Relaxed surfaces of Ba2BiInSeS4 (Cmc21)

Miller indices refer to the conventional cell with roughly a = 4.2 Å, b = 18.5 Å, c = 12.9 Å. A slab's termination, or an adsorbate's site, needn't be the most stable one. Unless it was free, the lattice is the bulk crystal's, which may come from another functional.

A (010) slab (8 Ba, 4 Bi, 4 In, 16 S and 4 Se atoms), relaxed in r2SCAN+rVV10:
36
Lattice="4.2054 0 0 0 12.8633 0 0 0 34.3995" pbc="T T F"
S 0 1.036 8.019
In 0 3.209 8.948
Se 2.103 4.808 8.87
Ba 2.103 0.043 10.025
S 0 10.351 10.557
Ba 2.103 7.99 10.672
S 0 2.377 11.487
Bi 2.103 4.252 11.967
S 0 6.165 11.962
Bi 0 10.759 13.166
S 2.103 12.571 13.188
S 2.103 8.762 13.778
S 2.103 4.053 14.609
Ba 0 1.641 14.781
Ba 0 6.412 15.087
In 2.103 9.673 16.179
Se 0 11.184 16.343
S 2.103 1.099 17.118
S 2.103 7.531 17.281
Se 0 4.752 18.057
In 2.103 3.242 18.221
Ba 0 12.844 19.313
Ba 0 8.073 19.619
S 2.103 10.484 19.79
S 2.103 2.331 20.621
Bi 0 4.328 21.233
S 2.103 6.139 21.211
Bi 2.103 10.684 22.433
S 0 12.596 22.438
S 0 8.809 22.912
Ba 2.103 1.558 23.728
S 0 3.919 23.842
Ba 2.103 6.475 24.374
In 0 9.641 25.451
Se 2.103 11.24 25.53
S 0 7.468 26.381

A (021) slab (8 Ba, 4 Bi, 4 In, 16 S and 4 Se atoms), relaxed in r2SCAN+rVV10 with the first 15 atoms held:
36
Lattice="4.2054 0 0 2.1027 15.8349 0 0 0 30.7745" pbc="T T F"
S 4.205 13.616 12.734
Ba 4.205 0.242 12.897
Ba 4.205 8.247 13.019
Se 4.205 4.618 13.662
Bi 2.103 12.095 13.751
In 2.103 3.565 14.759
S 2.103 1.169 15.085
S 2.103 7.614 15.402
S 4.205 10.802 15.373
Se 2.103 14.307 16.129
Bi 4.205 6.164 16.518
In 4.205 12.93 16.777
S 2.103 4.214 17.225
Ba 4.205 1.572 17.515
Ba 2.103 9.682 17.783
S 4.205 2.383 8.039
Se 4.205 9.42 8.311
Bi 2.103 0.911 8.974
In 2.103 8.709 9.648
S 2.103 14.698 9.809
Ba 4.205 12.52 9.938
Ba 4.205 4.266 10.382
S 2.103 6.703 11.024
S 2.103 2.108 11.279
S 2.103 10.415 11.65
S 4.205 7.463 18.739
S 4.205 11.778 18.883
S 4.205 15.643 19.141
S 4.205 3.003 20.232
Ba 2.103 13.627 20.321
Ba 2.103 5.318 20.409
Se 2.103 10.079 21.218
Bi 2.103 1.216 21.365
In 4.205 8.598 21.586
S 4.205 6.43 22.414
S 2.103 15.674 22.455

A (112) slab (12 Ba, 6 Bi, 6 In, 24 S and 6 Se atoms), relaxed in r2SCAN+rVV10 with the first 20 atoms held:
54
Lattice="9.4711 0 0 1.8673 15.2551 0 0 0 26.0612" pbc="T T F"
S 5.492 4.439 11.246
S 2.451 1.891 11.358
Ba 5.513 1.271 11.789
Ba 2.324 14.625 11.769
In 7.964 12.575 11.985
S 5.642 13.627 12.029
S 2.111 11.436 12.236
In 9.111 4.693 12.385
Ba 1.157 8.386 12.592
Bi 4.626 10.908 12.579
Se 7.767 10.178 12.962
Se 8.374 2.362 13.257
S 1.962 5.176 13.32
S 8.007 6.629 13.321
S 4.219 8.257 13.336
S 9.068 14.241 13.345
Bi 2.044 2.323 14.081
Ba 5.28 5.362 14.334
S 4.559 2.235 14.704
S 3.385 14.941 14.815
S 3.367 4.08 7.977
Ba 1.79 1.541 8.449
S 4.85 0.633 8.459
Ba 6.234 3.466 8.452
S 3.028 13.664 8.813
In 8.784 14.731 8.878
In 10.2 6.861 9.24
Ba 2.063 10.65 9.245
S 8.868 8.792 9.367
Se 8.66 12.292 9.407
Bi 5.431 12.968 9.355
S 8.29 1.257 9.625
S 5.079 10.467 9.564
Se 9.24 4.545 9.651
S 2.954 7.459 9.906
Bi 3.017 4.548 10.563
Ba 6.28 7.804 10.977
S 4.723 11.501 15.137
Ba 10.766 12.277 15.294
S 1.17 9.127 15.525
In 7.03 10.304 15.637
Ba 6.548 14.285 15.624
In 7.994 2.419 15.922
Bi 3.715 8.508 15.995
Ba 9.53 6.306 16.148
Se 6.633 7.954 16.431
S 3.207 6.064 16.622
S 1.073 2.939 16.694
S 7.008 4.445 16.75
S 8.192 12.009 16.799
Se 7.478 0.194 16.903
Bi 1.181 0.397 17.341
Ba 4.29 3.249 17.646
S 3.535 0.364 18.188

A (131) slab (16 Ba, 8 Bi, 8 In, 32 S and 8 Se atoms), relaxed in r2SCAN+rVV10 with the first 34 atoms held:
72
Lattice="11.1836 0 0 2.372 13.3237 0 0 0 30.5194" pbc="T T F"
S 9.809 0.552 12.437
Ba 4.669 4.714 12.562
S 2.406 2.218 12.924
Bi 12.124 6.761 13.114
Ba 10.582 11.199 13.22
S 7.572 10.018 13.41
In 8.506 7.79 13.469
Ba 4.471 9.402 13.687
Bi 3.127 13.245 13.773
In 4.372 0.989 13.984
S 10.888 4.552 14.28
Ba 8.408 2.492 14.607
Se 7.092 5.934 14.605
S 3.07 6.633 14.586
S 10.473 8.319 15.004
S 1.991 11.018 15.006
S 5.307 2.885 15.157
Se 5.787 12.376 15.421
S 9.809 12.97 15.789
Ba 2.297 3.809 15.914
S 11.217 1.313 16.277
Bi 9.752 5.856 16.466
Ba 8.21 10.294 16.573
In 6.134 6.885 16.822
S 5.2 9.113 16.762
Ba 2.099 8.497 17.04
Bi 11.938 12.34 17.126
In 2 0.084 17.336
S 8.516 3.647 17.633
S 11.882 5.728 17.938
Ba 6.036 1.587 17.959
Se 4.72 5.029 17.958
S 8.101 7.414 18.356
S 10.803 10.113 18.359
Se 12.522 9.127 8.035
S 0.785 1.498 9.208
S 4.54 3.026 9.68
Ba 12.977 12.05 9.84
Bi 3.059 7.584 9.952
In 10.928 8.94 10
S 9.921 11.158 10.159
Bi 2.854 1.033 10.501
Ba 6.994 10.257 10.522
In 6.374 2.044 10.854
S 2.008 5.404 11.035
Se 9.422 7.088 11.072
S 5.342 7.693 11.192
Ba 10.762 3.471 11.262
S 4.323 11.828 11.607
S 1.789 9.14 11.694
S 7.73 3.74 11.757
Se 8.134 13.222 12.089
S 2.913 2.064 18.452
Se 3.475 11.525 18.913
S 7.272 12.088 19.094
Ba 11.063 2.95 19.172
S 8.995 0.587 19.386
Ba 5.962 9.367 19.985
Bi 7.29 4.757 20.07
In 4.003 6.307 20.074
S 2.58 8.175 20.159
Ba 10.603 7.501 20.395
Bi 9.651 11.382 20.461
In 13.183 12.687 20.714
S 6.131 2.504 21.028
Ba 3.578 0.74 21.065
S 9.499 4.609 21.39
S 5.82 6.489 21.608
S 8.564 9.44 21.625
S 0.685 1.328 21.778
Ba 8.773 1.732 22.362
Se 11.751 11.563 22.47
